Relaxed structures from a DFT study of a vacancy of Si in Si (Fd-3m)

They can include metastable forms and reference structures, such as a clean host or a free molecule. Learned potentials proposed many of the starting structures, and made any amorphous part.

A periodic cell (Si255, charge -1, net moment 1 μB), relaxed in HSE06:
255
Lattice="-10.8781 10.8781 10.8781 10.8781 -10.8781 10.8781 10.8781 10.8781 -10.8781" pbc="T T T"
Si 10.876 8.165 -8.155
Si 9.508 6.812 -6.795
Si 9.513 12.229 -6.799
Si 10.874 5.451 -5.441
Si 8.142 8.169 -5.437
Si 8.146 13.584 -5.441
Si 9.507 4.092 -4.086
Si 14.975 4.098 -4.086
Si 6.77 6.818 -4.078
Si 12.241 6.813 -4.088
Si 9.511 9.519 -4.073
Si 6.778 12.232 -4.079
Si 5.428 2.735 -2.726
Si 8.143 5.449 -2.726
Si 13.604 5.456 -2.734
Si 5.395 8.179 -2.737
Si 10.876 8.158 -2.715
Si 8.146 10.878 -2.716
Si 5.42 13.59 -2.713
Si 4.086 1.363 -1.356
Si 1.361 4.1 -1.363
Si 6.798 4.079 -1.361
Si 12.24 4.095 -1.388
Si 4.071 6.806 -1.355
Si 9.515 6.791 -1.356
Si 6.778 9.516 -1.363
Si 9.513 12.238 -1.358
Si 6.79 14.951 -1.363
Si 4.072 17.669 -1.363
Si 1.359 20.392 -1.358
Si 1.362 9.515 -1.339
Si 4.063 12.235 -1.345
Si 1.356 14.942 -1.345
Si 13.619 2.742 -0.055
Si -0.001 0 0
Si 5.456 -0.002 0.004
Si 16.299 0.002 0.004
Si 2.726 2.729 -0.002
Si 8.164 2.713 -0.008
Si 19.031 2.72 0.004
Si -0.002 5.443 0.01
Si 5.439 5.439 -0.002
Si 10.879 5.422 0.004
Si 2.719 8.159 0.018
Si 8.148 8.151 -0.002
Si 13.598 8.153 0.005
Si -0.001 10.878 0.016
Si 5.434 10.879 0.01
Si 2.72 13.599 0.021
Si 0 16.313 0.01
Si 5.435 16.314 0
Si 12.267 1.39 1.283
Si 4.092 -1.36 1.363
Si 14.918 -1.344 1.37
Si 6.837 1.344 1.371
Si 1.364 1.363 1.356
Si 17.663 1.36 1.363
Si 9.533 4.041 1.37
Si -1.361 4.076 1.366
Si 4.102 4.068 1.37
Si 14.957 4.079 1.351
Si 1.368 6.79 1.375
Si 6.81 6.775 1.37
Si 12.238 6.786 1.363
Si -1.359 9.52 1.376
Si 4.087 9.509 1.375
Si 9.515 9.513 1.356
Si 1.357 12.236 1.376
Si 6.801 12.238 1.366
Si -1.37 14.966 1.375
Si 4.081 14.96 1.371
Si 1.359 17.68 1.366
Si 5.462 -2.712 2.727
Si 10.844 -2.654 2.71
Si 16.278 -2.699 2.727
Si 2.73 0.005 2.718
Si 8.223 -0.034 2.71
Si 13.531 0.034 2.71
Si 19.025 -0.005 2.718
Si 0 2.713 2.723
Si 5.477 2.699 2.727
Si 10.911 2.654 2.71
Si 16.293 2.712 2.727
Si -2.727 5.43 2.728
Si 2.735 5.423 2.727
Si 8.178 5.401 2.727
Si 13.589 5.416 2.727
Si 5.454 8.142 2.727
Si 10.872 8.148 2.718
Si 0.002 8.152 2.729
Si -2.727 10.881 2.729
Si 2.725 10.875 2.729
Si 8.165 10.877 2.723
Si -0.004 13.604 2.729
Si 5.448 13.605 2.728
Si 2.726 16.326 2.728
Si 4.093 -4.069 4.082
Si 9.512 -4.031 4.085
Si 14.818 -3.941 4.101
Si 1.364 -1.351 4.079
Si 6.846 -1.366 4.085
Si 17.653 -1.35 4.084
Si 11.859 -0.981 4.058
Si 9.896 0.981 4.058
Si 4.102 1.349 4.084
Si 14.909 1.366 4.085
Si 6.936 3.941 4.101
Si 12.243 4.032 4.085
Si 1.368 4.067 4.083
Si 17.662 4.069 4.082
Si 4.132 6.745 4.087
Si -1.362 6.79 4.083
Si 9.528 6.776 4.084
Si 14.946 6.784 4.082
Si 1.374 9.504 4.086
Si 6.811 9.509 4.083
Si 12.228 9.514 4.079
Si 4.087 12.24 4.083
Si -1.375 12.253 4.086
Si 1.361 14.966 4.083
Si 5.469 -5.409 5.447
Si 10.871 -5.403 5.438
Si 16.232 -5.355 5.433
Si 2.73 -2.706 5.437
Si 13.362 -2.485 5.411
Si -0.001 0 5.445
Si 5.475 -0.006 5.438
Si 16.28 0.006 5.438
Si 8.393 2.485 5.411
Si 2.734 2.709 5.441
Si 0.002 5.427 5.438
Si 5.522 5.355 5.433
Si 10.884 5.403 5.438
Si 16.286 5.409 5.447
Si -2.731 8.148 5.439
Si 2.751 8.127 5.434
Si 8.169 8.143 5.441
Si 13.583 8.147 5.437
Si -0.001 10.878 5.435
Si 5.45 10.875 5.438
Si -2.752 13.63 5.434
Si 2.73 13.609 5.439
Si 8.253 -2.624 5.497
Si 13.502 2.625 5.496
Si 9.524 -6.779 6.799
Si 14.937 -6.771 6.8
Si 6.845 -4.032 6.795
Si 12.198 -4.008 6.798
Si 4.099 -1.353 6.799
Si 14.886 -1.322 6.798
Si 9.7 -1.177 6.757
Si 12.056 1.179 6.758
Si 6.869 1.321 6.798
Si 1.365 1.359 6.805
Si 9.556 4.008 6.798
Si 14.909 4.032 6.795
Si -1.364 4.065 6.79
Si 4.107 4.06 6.8
Si -4.098 6.781 6.792
Si 1.37 6.786 6.792
Si 6.818 6.771 6.8
Si 12.231 6.779 6.799
Si -1.365 9.514 6.79
Si 4.091 9.507 6.792
Si 9.519 9.512 6.805
Si -4.093 12.249 6.792
Si 1.364 12.242 6.79
Si 6.813 12.241 6.79
Si 13.576 -5.396 8.141
Si 5.482 2.699 8.142
Si -2.728 5.422 8.144
Si 8.178 5.396 8.142
Si -5.457 8.151 8.144
Si 0.003 8.151 8.142
Si -2.727 10.882 8.142
Si 2.726 10.875 8.142
Si -0.004 13.605 8.142
Si 5.455 13.605 8.144
Si 10.877 -8.147 8.162
Si 8.166 -5.421 8.165
Si 5.457 -2.712 8.165
Si 10.84 -2.671 8.172
Si 2.73 0 8.162
Si 8.206 -0.037 8.172
Si 13.549 0.036 8.172
Si 0 2.72 8.163
Si 10.914 2.671 8.172
Si 2.734 5.429 8.152
Si 13.589 5.421 8.165
Si 5.448 8.143 8.152
Si 10.878 8.147 8.162
Si -8.159 10.879 8.163
Si 8.157 10.877 8.163
Si 9.517 -9.514 9.521
Si 6.805 -6.791 9.515
Si 4.087 -4.073 9.515
Si 9.52 -4.064 9.534
Si 1.363 -1.36 9.521
Si 6.813 -1.357 9.533
Si 4.099 1.362 9.515
Si 9.514 1.362 9.539
Si 1.362 4.087 9.522
Si 6.805 4.072 9.523
Si -1.363 6.783 9.49
Si 4.079 6.799 9.517
Si 9.515 6.778 9.515
Si -4.096 9.516 9.49
Si 1.359 9.518 9.498
Si 6.79 9.515 9.522
Si -1.361 12.238 9.498
Si 4.094 12.24 9.49
Si -2.743 8.136 10.823
Si 5.441 -5.436 10.878
Si 8.156 -2.721 10.899
Si -0.001 0 10.878
Si 5.442 -0.001 10.888
Si -2.721 2.725 10.883
Si 2.728 2.727 10.876
Si 8.158 2.72 10.896
Si 5.438 5.44 10.877
Si -0.003 5.457 10.882
Si 8.15 8.149 10.876
Si -8.154 8.158 10.883
Si 2.713 8.165 10.87
Si -0.001 10.878 10.852
Si 6.795 -4.082 12.249
Si 4.075 -1.36 12.244
Si 1.362 1.365 12.234
Si -1.361 4.093 12.241
Si 4.067 4.103 12.248
Si -4.08 6.799 12.229
Si 1.343 6.838 12.249
Si 6.774 6.81 12.248
Si -1.39 9.489 12.161
Si 9.512 9.515 12.234
Si 6.789 1.369 12.253
Si 5.429 -2.726 13.606
Si 2.712 0.001 13.601
Si 0.004 2.73 13.596
Si 5.423 2.736 13.605
Si -2.712 5.462 13.605
Si 2.698 5.477 13.605
Si 8.141 5.455 13.605
Si 6.79 -1.361 14.961
Si -1.352 1.365 14.957
Si 4.066 1.369 14.961
Si -4.07 4.094 14.96
Si 1.349 4.102 14.962
Si 6.744 4.133 14.965
Si -0.001 0 16.323
Si 5.427 0.003 16.316
Si -2.707 2.731 16.315
Si 2.708 2.735 16.319
Si 4.064 -1.363 17.669
Si 1.358 1.366 17.683

A periodic cell (Si255, charge +2), relaxed in DD-r2SCAN (8.5% exact exchange):
255
Lattice="-10.8755 10.8755 10.8755 10.8755 -10.8755 10.8755 10.8755 10.8755 -10.8755" pbc="T T T"
Si 9.524 9.515 -9.516
Si 10.879 8.155 -8.155
Si 9.52 6.796 -6.796
Si 9.514 12.233 -6.798
Si 5.445 5.43 -5.428
Si 10.879 5.435 -5.433
Si 8.148 8.148 -5.445
Si 10.872 10.872 -5.441
Si 8.151 13.589 -5.443
Si 4.079 4.077 -4.074
Si 9.517 4.077 -4.076
Si 14.955 4.083 -4.079
Si 6.798 6.796 -4.074
Si 12.235 6.799 -4.078
Si 4.077 9.515 -4.07
Si 9.509 9.518 -4.085
Si 6.795 12.233 -4.08
Si 5.44 2.715 -2.715
Si 10.882 2.718 -2.712
Si 16.321 2.728 -2.726
Si 2.72 5.436 -2.715
Si 8.16 5.435 -2.715
Si 13.596 5.442 -2.72
Si 5.439 8.155 -2.715
Si 10.87 8.155 -2.723
Si 2.717 10.877 -2.715
Si 8.152 10.872 -2.721
Si 5.434 13.59 -2.721
Si 4.076 1.36 -1.359
Si 14.956 1.379 -1.361
Si 1.359 4.078 -1.357
Si 6.803 4.072 -1.361
Si 12.235 4.086 -1.358
Si 4.08 6.795 -1.358
Si 9.515 6.799 -1.359
Si 1.356 9.519 -1.358
Si 6.797 9.516 -1.358
Si 12.232 9.515 -1.362
Si 4.077 12.235 -1.358
Si 9.514 12.231 -1.361
Si 1.36 14.953 -1.359
Si 6.792 14.952 -1.361
Si 4.076 17.67 -1.362
Si 0.003 0.001 -0.001
Si 5.433 0.001 0.002
Si 10.889 -0.014 0.032
Si 2.718 2.719 0
Si 8.164 2.711 0.009
Si 13.594 2.73 0
Si 19.024 2.711 -0.008
Si 5.442 5.433 0.002
Si 10.874 5.442 0.002
Si 2.718 8.157 0
Si 8.156 8.157 0
Si 5.442 10.88 -0.001
Si 10.874 10.872 -0.001
Si 2.718 13.594 0
Si 0.003 16.312 0.002
Si 5.433 16.312 -0.001
Si 4.076 -1.357 1.362
Si 9.496 -1.357 1.362
Si 14.976 -1.337 1.382
Si 1.36 1.36 1.36
Si 6.792 1.361 1.361
Si 12.232 1.379 1.362
Si 17.663 1.35 1.368
Si 4.077 4.078 1.358
Si 9.514 4.083 1.361
Si 14.953 4.086 1.359
Si 1.356 6.795 1.358
Si 6.797 6.797 1.358
Si 12.232 6.799 1.362
Si -1.36 9.516 1.358
Si 4.08 9.519 1.358
Si 9.515 9.514 1.359
Si 1.359 12.235 1.358
Si 6.803 12.242 1.361
Si -1.356 14.953 1.361
Si 4.076 14.953 1.359
Si 1.36 17.67 1.362
Si 5.433 -2.717 2.721
Si 10.889 -2.687 2.706
Si 2.717 0.005 2.724
Si 8.147 0.008 2.727
Si 13.562 -0.015 2.705
Si 19.031 -0.007 2.712
Si -0.003 2.715 2.716
Si 5.434 2.723 2.722
Si 10.867 2.728 2.727
Si 16.306 2.718 2.712
Si 2.717 5.436 2.715
Si 8.152 5.441 2.722
Si 13.592 5.442 2.721
Si -0.002 8.155 2.715
Si 5.439 8.158 2.715
Si 10.87 8.158 2.724
Si -2.715 10.872 2.722
Si 2.72 10.877 2.715
Si 8.16 10.878 2.716
Si 0.003 13.59 2.722
Si 5.44 13.598 2.716
Si -2.71 16.305 2.727
Si 2.72 16.309 2.724
Si 4.076 -4.078 4.079
Si 14.956 -4.081 4.099
Si 1.36 -1.36 4.079
Si 6.792 -1.358 4.08
Si 12.232 -1.357 4.099
Si 17.663 -1.351 4.07
Si 4.079 1.366 4.085
Si 9.512 1.363 4.082
Si 14.962 1.35 4.07
Si 1.357 4.077 4.074
Si 6.795 4.08 4.08
Si 12.233 4.083 4.08
Si 17.671 4.077 4.077
Si -1.361 6.796 4.074
Si 4.077 6.798 4.071
Si 9.509 6.796 4.085
Si -4.072 9.518 4.085
Si 1.36 9.515 4.071
Si 6.798 9.517 4.074
Si -1.359 12.233 4.08
Si 4.079 12.236 4.074
Si 1.357 14.947 4.085
Si -4.075 14.95 4.082
Si 5.44 -5.434 5.434
Si 10.882 -5.431 5.437
Si 2.718 -2.719 5.438
Si 8.164 -2.71 5.431
Si 13.594 -2.719 5.449
Si 5.434 0.003 5.442
Si 10.867 0.008 5.447
Si 16.306 -0.007 5.437
Si 2.71 2.727 5.446
Si 8.151 2.724 5.443
Si 13.585 2.711 5.43
Si -0.008 5.43 5.429
Si 5.43 5.445 5.439
Si 10.872 5.441 5.442
Si 16.309 5.435 5.434
Si -2.712 8.148 5.446
Si 2.718 8.157 5.427
Si 8.148 8.165 5.446
Si -5.435 10.872 5.442
Si 0.006 10.869 5.439
Si 5.445 10.883 5.429
Si -2.714 13.589 5.443
Si 2.727 13.587 5.446
Si 9.517 -6.796 6.796
Si 6.803 -4.08 6.791
Si 12.235 -4.078 6.806
Si 4.077 -1.361 6.797
Si 9.514 -1.358 6.802
Si 1.357 1.355 6.796
Si 6.795 1.361 6.799
Si 12.233 1.361 6.802
Si -1.364 4.075 6.794
Si 4.086 4.087 6.807
Si 9.514 4.08 6.799
Si 14.955 4.072 6.791
Si -4.083 6.796 6.796
Si 1.357 6.795 6.778
Si 6.788 6.789 6.806
Si 12.236 6.797 6.797
Si -6.799 9.516 6.797
Si -1.351 9.524 6.806
Si 4.08 9.518 6.778
Si 9.52 9.517 6.796
Si -4.077 12.233 6.799
Si 1.35 12.226 6.806
Si 6.8 12.239 6.794
Si -0.008 2.71 8.149
Si -2.729 5.43 8.149
Si 8.165 10.883 8.149
Si 10.879 -8.153 8.154
Si 8.16 -5.434 8.154
Si 5.442 -2.717 8.152
Si 10.874 -2.717 8.161
Si 2.717 -0.004 8.156
Si 8.152 0.003 8.161
Si 5.43 2.72 8.164
Si 10.872 2.723 8.161
Si 8.155 5.445 8.164
Si 13.592 5.433 8.152
Si 2.686 5.452 8.171
Si 0.014 8.125 8.171
Si -5.442 8.155 8.156
Si 5.424 8.189 8.171
Si 10.879 8.158 8.156
Si -2.719 10.869 8.164
Si 2.75 10.862 8.171
Si 9.52 -9.515 9.515
Si 6.798 -6.793 9.515
Si 4.08 -4.077 9.514
Si 9.515 -4.078 9.518
Si 6.797 -1.361 9.517
Si 4.077 1.351 9.517
Si 9.509 1.366 9.515
Si 1.357 4.058 9.514
Si 6.788 4.087 9.508
Si -1.38 6.795 9.514
Si 4.103 6.773 9.492
Si 9.524 6.798 9.517
Si -9.515 9.519 9.514
Si -4.087 9.515 9.517
Si 1.334 9.541 9.492
Si 6.817 9.518 9.514
Si -1.351 12.226 9.508
Si 0.013 5.452 10.844
Si 5.423 10.861 10.844
Si 5.439 -5.434 10.874
Si 10.87 -5.443 10.874
Si 2.718 -2.719 10.876
Si 8.156 -2.719 10.876
Si 5.439 -0.004 10.878
Si 10.87 0.005 10.878
Si -2.712 2.726 10.867
Si 2.718 2.708 10.876
Si 8.148 2.727 10.885
Si 5.423 5.452 10.908
Si -8.157 8.157 10.876
Si -2.73 8.157 10.876
Si 8.167 8.157 10.876
Si 9.509 -6.804 12.237
Si 6.797 -4.077 12.235
Si 4.08 -1.361 12.238
Si 1.36 1.351 12.235
Si 6.798 1.355 12.237
Si -1.351 4.087 12.244
Si 4.08 4.058 12.238
Si -4.087 6.798 12.235
Si 6.817 6.795 12.238
Si 1.333 6.772 12.261
Si 8.152 -5.441 13.591
Si 5.442 -2.721 13.6
Si 2.72 -0.004 13.596
Si 0.006 2.72 13.588
Si 5.445 2.71 13.603
Si -2.719 5.445 13.588
Si 2.75 5.451 13.581
Si 5.423 8.125 13.58
Si 1.35 4.087 14.946
Si -1.351 6.789 14.946
Si 4.077 -4.077 14.955
Si 1.359 -1.361 14.955
Si -1.359 1.361 14.953
Si 4.079 1.355 14.956
Si -4.077 4.08 14.953
Si 2.718 -2.719 16.314
Si 0.003 0.003 16.31
Si -2.714 2.724 16.308
Si 2.727 2.726 16.306
Si 1.357 1.366 17.667
Si 2.72 0.005 19.028

A periodic cell (Si255, charge +1, net moment 1 μB), relaxed in DD-r2SCAN (8.5% exact exchange):
255
Lattice="-10.8755 10.8755 10.8755 10.8755 -10.8755 10.8755 10.8755 10.8755 -10.8755" pbc="T T T"
Si 10.878 8.155 -8.155
Si 9.517 6.795 -6.798
Si 9.512 12.232 -6.8
Si 8.136 8.15 -5.458
Si 10.877 5.435 -5.435
Si 10.872 10.875 -5.441
Si 8.153 13.59 -5.441
Si 14.954 4.085 -4.082
Si 6.794 6.793 -4.08
Si 12.234 6.799 -4.079
Si 9.502 9.516 -4.093
Si 6.793 12.23 -4.086
Si 10.884 2.712 -2.712
Si 16.325 2.734 -2.731
Si 2.721 5.436 -2.719
Si 8.159 5.434 -2.719
Si 13.594 5.441 -2.719
Si 5.438 8.154 -2.72
Si 10.867 8.156 -2.728
Si 2.718 10.875 -2.72
Si 8.153 10.873 -2.724
Si 5.437 13.59 -2.724
Si 4.08 1.358 -1.359
Si 14.966 1.385 -1.372
Si 1.362 4.078 -1.359
Si 6.811 4.064 -1.361
Si 12.236 4.082 -1.358
Si 4.082 6.792 -1.36
Si 9.515 6.797 -1.361
Si 6.797 9.515 -1.361
Si 12.231 9.516 -1.364
Si 4.078 12.234 -1.361
Si 9.514 12.234 -1.361
Si 1.36 14.952 -1.361
Si 6.798 14.951 -1.361
Si 4.079 17.668 -1.364
Si 0.004 -0.001 0
Si 5.438 0 0.001
Si 2.72 2.718 0
Si 8.176 2.699 0.006
Si 13.597 2.723 -0.003
Si 19.028 2.714 -0.007
Si 5.446 5.429 0
Si 10.874 5.44 0.001
Si 2.717 8.154 -0.002
Si 8.157 8.156 -0.002
Si 5.435 10.872 -0.002
Si 2.719 13.594 -0.002
Si 8.152 13.589 -0.001
Si 0.003 16.311 0.001
Si 4.079 -1.356 1.363
Si 1.362 1.36 1.36
Si 6.799 1.356 1.362
Si 12.235 1.369 1.36
Si 17.668 1.354 1.36
Si 4.08 4.077 1.358
Si 9.516 4.079 1.36
Si 14.952 4.082 1.358
Si 1.357 6.794 1.358
Si 6.798 6.796 1.357
Si 12.232 6.798 1.362
Si -1.36 9.517 1.359
Si 4.076 9.513 1.357
Si 9.517 9.515 1.357
Si 1.359 12.235 1.357
Si 6.793 12.231 1.358
Si -1.359 14.953 1.361
Si 4.078 14.954 1.357
Si 1.361 17.669 1.362
Si -1.355 20.39 1.358
Si 5.438 -2.717 2.719
Si 2.719 0.008 2.727
Si 8.159 -0.001 2.72
Si 13.57 -0.048 2.668
Si 19.026 -0.008 2.71
Si -0.003 2.715 2.717
Si 5.438 2.721 2.722
Si 10.871 2.723 2.723
Si 16.306 2.712 2.711
Si 2.718 5.436 2.716
Si 8.153 5.439 2.721
Si 13.594 5.44 2.72
Si -0.001 8.155 2.716
Si 5.438 8.156 2.715
Si 10.873 8.158 2.722
Si -2.716 10.875 2.722
Si 2.718 10.875 2.715
Si 8.159 10.875 2.714
Si 0.002 13.591 2.721
Si 5.438 13.596 2.714
Si -2.715 16.308 2.723
Si 2.721 16.31 2.721
Si 17.641 -1.36 4.046
Si 14.954 1.329 4.047
Si 4.078 -4.076 4.077
Si 9.509 -4.086 4.085
Si 1.36 -1.358 4.079
Si 6.798 -1.359 4.08
Si 12.228 -1.373 4.075
Si 4.079 1.372 4.092
Si 9.514 1.359 4.08
Si 1.358 4.078 4.077
Si 6.795 4.08 4.083
Si 12.234 4.079 4.078
Si 17.67 4.073 4.076
Si -1.359 6.795 4.077
Si 4.077 6.798 4.073
Si 9.512 6.796 4.082
Si -4.064 9.516 4.092
Si 1.36 9.514 4.073
Si 6.8 9.515 4.071
Si -1.357 12.232 4.083
Si 4.078 12.238 4.071
Si 9.516 12.232 4.078
Si 1.359 14.95 4.082
Si -4.078 14.951 4.08
Si 6.795 14.953 4.078
Si 5.438 -5.434 5.435
Si 10.874 -5.44 5.44
Si 2.719 -2.718 5.438
Si 8.152 -2.719 5.442
Si 13.592 -2.722 5.438
Si 5.437 0.004 5.441
Si 10.874 -0.001 5.435
Si 16.303 -0.011 5.428
Si 8.153 2.722 5.441
Si 13.588 2.699 5.418
Si -0.005 5.433 5.434
Si 5.43 5.445 5.444
Si 10.873 5.439 5.441
Si 16.313 5.434 5.435
Si 2.721 8.158 5.433
Si 8.152 8.163 5.442
Si -5.433 10.874 5.441
Si 0.008 10.868 5.444
Si 5.449 10.886 5.422
Si -2.716 13.59 5.441
Si 2.726 13.59 5.441
Si 2.712 2.738 5.457
Si -2.699 8.15 5.458
Si 9.516 -6.798 6.799
Si 6.794 -4.078 6.8
Si 12.234 -4.08 6.799
Si 4.078 -1.359 6.797
Si 9.514 -1.359 6.796
Si 14.95 -1.364 6.797
Si 1.356 1.36 6.8
Si 6.793 1.366 6.801
Si 12.232 1.356 6.795
Si -1.361 4.076 6.797
Si 4.079 4.108 6.827
Si 9.512 4.08 6.8
Si 14.955 4.064 6.783
Si -4.076 6.793 6.8
Si 1.359 6.797 6.787
Si 6.792 6.795 6.802
Si 12.237 6.796 6.796
Si -6.796 9.515 6.797
Si -1.327 9.515 6.828
Si 4.09 9.528 6.772
Si 9.524 9.516 6.794
Si -4.071 12.23 6.801
Si 1.358 12.23 6.802
Si 6.803 12.24 6.791
Si -1.357 14.949 6.8
Si -6.796 14.951 6.796
Si 13.595 5.429 8.148
Si 8.172 10.886 8.145
Si 10.88 -8.155 8.156
Si 8.159 -5.434 8.156
Si 5.436 -2.718 8.159
Si 10.875 -2.717 8.156
Si 2.717 -0.001 8.156
Si 8.153 0.004 8.158
Si -0.002 2.72 8.157
Si 5.428 2.727 8.166
Si 10.872 2.721 8.156
Si -2.716 5.436 8.157
Si 8.151 5.445 8.164
Si 2.693 5.486 8.203
Si 0.052 8.133 8.206
Si -5.437 8.155 8.156
Si 5.435 8.193 8.16
Si 10.879 8.156 8.156
Si -8.155 10.872 8.159
Si -2.71 10.865 8.166
Si 2.755 10.873 8.16
Si -5.433 13.59 8.157
Si 9.524 -9.513 9.516
Si 6.801 -6.79 9.516
Si 4.076 -4.077 9.518
Si 9.517 -4.076 9.516
Si 6.797 -1.359 9.516
Si 12.231 -1.356 9.515
Si 4.074 1.358 9.52
Si 9.503 1.372 9.515
Si 1.352 4.079 9.529
Si 6.767 4.108 9.516
Si -1.356 6.79 9.529
Si 9.521 6.798 9.517
Si 4.062 6.888 9.532
Si -9.514 9.513 9.518
Si -4.079 9.511 9.52
Si 1.459 9.497 9.538
Si 6.823 9.528 9.504
Si -1.328 12.204 9.516
Si 5.435 10.873 10.839
Si 5.438 -5.435 10.876
Si 10.873 -5.441 10.873
Si 2.717 -2.718 10.878
Si 8.157 -2.718 10.875
Si -0.001 -0.001 10.873
Si 5.438 -0.001 10.877
Si 10.868 0.007 10.875
Si 2.716 2.717 10.878
Si 8.137 2.738 10.882
Si -5.438 5.437 10.873
Si -0.004 5.433 10.889
Si 5.391 5.486 10.901
Si -8.155 8.154 10.878
Si -2.719 8.153 10.878
Si 8.161 8.158 10.873
Si 0.05 10.828 10.9
Si 4.057 9.498 12.135
Si 9.513 -6.801 12.236
Si 6.798 -4.077 12.236
Si 4.082 -1.36 12.239
Si 1.358 1.357 12.236
Si 6.795 1.36 12.238
Si -1.367 4.07 12.241
Si 4.065 4.079 12.242
Si -4.08 6.795 12.236
Si 6.807 6.797 12.235
Si -1.356 9.502 12.242
Si 1.344 6.778 12.25
Si 5.388 8.132 13.542
Si 8.154 -5.441 13.593
Si 5.446 -2.719 13.602
Si 2.721 -0.001 13.595
Si -0.001 2.715 13.595
Si 5.437 2.72 13.596
Si -2.722 5.436 13.595
Si 2.705 5.433 13.598
Si -0.002 8.142 13.596
Si 4.08 -4.078 14.955
Si 1.362 -1.361 14.953
Si 4.08 1.359 14.956
Si 1.353 4.07 14.961
Si 4.065 6.79 14.95
Si 2.72 -2.719 16.313
Si 0.004 -0.001 16.31
Si -2.715 2.722 16.309
Si 2.72 2.713 16.318
Si 5.437 5.436 16.31
Si 1.36 1.355 17.676
